Relaxed crystal structures

GdBi2AuO6 (P2/m), relaxed in r2SCAN:
{"group": "P2/m", "cell": {"a": 3.928, "b": 5.606, "c": 6.922, "beta": 98.78}, "sites": [["Gd", "1a", 0, 0, 0], ["Bi", "2n", 0.4026, 0.5, 0.7412], ["Au", "1c", 0, 0, 0.5], ["O", "2j", 0.5, 0.2613, 0], ["O", "4o", 0.0639, 0.2398, 0.2943]]}

Gd2AuON (I-4m2), relaxed in r2SCAN:
{"group": "I-4m2", "cell": {"a": 4.002, "c": 12.36}, "sites": [["Gd", "4e", 0, 0, 0.333], ["Au", "2a", 0, 0, 0], ["N", "2c", 0, 0.5, 0.25], ["O", "2d", 0, 0.5, 0.75]]}

Gd2AuON (P3m1), relaxed in r2SCAN:
{"group": "P3m1", "cell": {"a": 3.884, "c": 7.32}, "sites": [["Au", "1a", 0, 0, 0], ["Gd", "1b", "1/3", "2/3", 0.3133], ["Gd", "1c", "2/3", "1/3", 0.684], ["N", "1b", "1/3", "2/3", 0.6181], ["O", "1c", "2/3", "1/3", 0.3572]]}

Gd2AuO3F (P3m1), relaxed in r2SCAN:
{"group": "P3m1", "cell": {"a": 3.787, "c": 8.97}, "sites": [["Au", "1a", 0, 0, 0], ["O", "1a", 0, 0, 0.2219], ["O", "1a", 0, 0, 0.7742], ["Gd", "1b", "1/3", "2/3", 0.3295], ["Gd", "1c", "2/3", "1/3", 0.6858], ["O", "1c", "2/3", "1/3", 0.4351], ["F", "1b", "1/3", "2/3", 0.5992]]}

Gd3AuO4F2 (P-1), relaxed in r2SCAN:
{"group": "P-1", "cell": {"a": 3.688, "b": 5.949, "c": 7.167, "alpha": 83.17, "beta": 103.89, "gamma": 93.57}, "sites": [["Gd", "1a", 0, 0, 0], ["Gd", "2i", 0.3737, 0.5735, 0.7449], ["Au", "1b", 0, 0, 0.5], ["O", "2i", 0.4863, 0.2613, 0.9614], ["O", "2i", 0.1219, 0.1899, 0.2708], ["F", "2i", 0.2081, 0.6077, 0.3813]]}

Gd2AuScO6 (P-1), relaxed in r2SCAN:
{"group": "P-1", "cell": {"a": 3.47, "b": 5.468, "c": 7.132, "alpha": 92.16, "beta": 101.67, "gamma": 89.59}, "sites": [["Sc", "1a", 0, 0, 0], ["Gd", "2i", 0.3928, 0.5344, 0.7402], ["Au", "1b", 0, 0, 0.5], ["O", "2i", 0.4714, 0.2419, 0.9643], ["O", "2i", 0.1127, 0.1719, 0.2739], ["O", "2i", 0.1763, 0.6779, 0.406]]}

Gd4BiAuO4 (Cmmm), relaxed in r2SCAN:
{"group": "Cmmm", "cell": {"a": 5.541, "b": 12.767, "c": 5.549}, "sites": [["Au", "2a", 0, 0, 0], ["Bi", "2c", 0.5, 0, 0.5], ["Gd", "4i", 0, 0.3402, 0], ["Gd", "4j", 0, 0.1626, 0.5], ["O", "8m", 0.25, 0.25, 0.2466]]}

Gd4AuO4N (P-3m1), relaxed in r2SCAN:
{"group": "P-3m1", "cell": {"a": 3.758, "c": 13.736}, "sites": [["Au", "1a", 0, 0, 0], ["N", "1b", 0, 0, 0.5], ["Gd", "2d", "1/3", "2/3", 0.1741], ["Gd", "2d", "2/3", "1/3", 0.3979], ["O", "2d", "2/3", "1/3", 0.1948], ["O", "2d", "1/3", "2/3", 0.3317]]}
